Relaxed crystal structures

La12Co5Ru (C2/m), relaxed in r2SCAN+rVV10:
{"group": "C2/m", "cell": {"a": 7.057, "b": 12.26, "c": 12.679, "beta": 100.12}, "sites": [["La", "4i", 0.1255, 0, 0.3823], ["La", "4i", 0.2992, 0, 0.8856], ["La", "8j", 0.1323, 0.3306, 0.3825], ["La", "8j", 0.202, 0.1664, 0.1136], ["Co", "2a", 0, 0, 0], ["Co", "4g", 0, 0.3338, 0], ["Co", "4h", 0, 0.1668, 0.5], ["Ru", "2d", 0, 0.5, 0.5]]}

La4CoBi2 (I4/mmm), relaxed in r2SCAN+rVV10:
{"group": "I4/mmm", "cell": {"a": 4.976, "c": 17.909}, "sites": [["La", "4c", 0, 0.5, 0], ["La", "4e", 0, 0, 0.1697], ["Co", "2a", 0, 0, 0], ["Bi", "4e", 0, 0, 0.357]]}

La6TcCo (P-31m), relaxed in r2SCAN+rVV10:
{"group": "P-31m", "cell": {"a": 6.823, "c": 6.163}, "sites": [["La", "6k", 0.3448, 0, 0.2529], ["Tc", "1a", 0, 0, 0], ["Co", "1b", 0, 0, 0.5]]}

La6TcCo (P21/m), relaxed in r2SCAN+rVV10:
{"group": "P2_1/m", "cell": {"a": 7.096, "b": 9.912, "c": 6.787, "beta": 89.57}, "sites": [["La", "2e", 0.0771, 0.25, 0.865], ["La", "2e", 0.5818, 0.25, 0.6136], ["La", "4f", 0.1485, 0.0665, 0.3274], ["La", "4f", 0.6619, 0.063, 0.1693], ["Co", "2e", 0.8714, 0.25, 0.4531], ["Tc", "2e", 0.3894, 0.25, 0.0328]]}

La5CoGa2 (Pbam), relaxed in r2SCAN+rVV10:
{"group": "Pbam", "cell": {"a": 8.113, "b": 11.726, "c": 4.789}, "sites": [["La", "2a", 0, 0, 0], ["La", "4g", 0.1343, 0.3047, 0], ["La", "4h", 0.1845, 0.5765, 0.5], ["Co", "2c", 0, 0.5, 0], ["Ga", "4h", 0.0765, 0.8371, 0.5]]}

La4CoIn (C2/m), relaxed in r2SCAN+rVV10:
{"group": "C2/m", "cell": {"a": 17.391, "b": 7.149, "c": 6.05, "beta": 109.73}, "sites": [["La", "4g", 0, 0.2422, 0], ["La", "4i", 0.303, 0, 0.795], ["La", "8j", 0.119, 0.2408, 0.6125], ["Co", "4i", 0.4664, 0, 0.6482], ["In", "4i", 0.1924, 0, 0.1942]]}

La7Co2In3 (Cmmm), relaxed in r2SCAN+rVV10:
{"group": "Cmmm", "cell": {"a": 5.116, "b": 26.147, "c": 5.266}, "sites": [["La", "2a", 0, 0, 0], ["La", "4i", 0, 0.209, 0], ["La", "4i", 0, 0.3972, 0], ["La", "4j", 0, 0.0979, 0.5], ["Co", "4i", 0, 0.1023, 0], ["In", "2c", 0.5, 0, 0.5], ["In", "4j", 0, 0.2943, 0.5]]}
